Relaxed structures from a DFT study of these cases:
- a (001) superlattice of rutile TiO2 and GeO2; 2 and 2 cation planes in turn, stress-free
- rutile GeO2; stress-free

They can include metastable forms, forms that only their symmetry keeps from distorting, and reference structures, such as a clean host or a free molecule. Many lattices were held, and may come from another functional. Learned potentials proposed many of the starting structures, and made any amorphous part.

A crystal, started in the rutile structure (GeTiO4), relaxed in PBEsol with the lattice free:
{"group": "P-42_1m", "cell": {"a": 4.495, "c": 5.876}, "sites": [["Ge", "2c", 0, 0.5, 0.6213], ["O", "4e", 0.1919, 0.6919, 0.8672], ["O", "4e", 0.198, 0.698, 0.3786], ["Ti", "2c", 0, 0.5, 0.125]]}

A crystal, started in the rutile structure (GeTiO4), relaxed in r2SCAN+rVV10 with the lattice free:
{"group": "P-42_1m", "cell": {"a": 4.482, "c": 5.871}, "sites": [["Ge", "2c", 0, 0.5, 0.621], ["O", "4e", 0.192, 0.692, 0.8665], ["O", "4e", 0.1986, 0.6986, 0.3796], ["Ti", "2c", 0, 0.5, 0.1256]]}

A crystal, started in the rutile structure (GeTiO4), relaxed in LDA with the lattice free:
{"group": "P-42_1m", "cell": {"a": 4.454, "c": 5.838}, "sites": [["Ge", "2c", 0, 0.5, 0.6208], ["O", "4e", 0.1922, 0.6922, 0.8668], ["O", "4e", 0.1986, 0.6986, 0.3786], ["Ti", "2c", 0, 0.5, 0.1246]]}
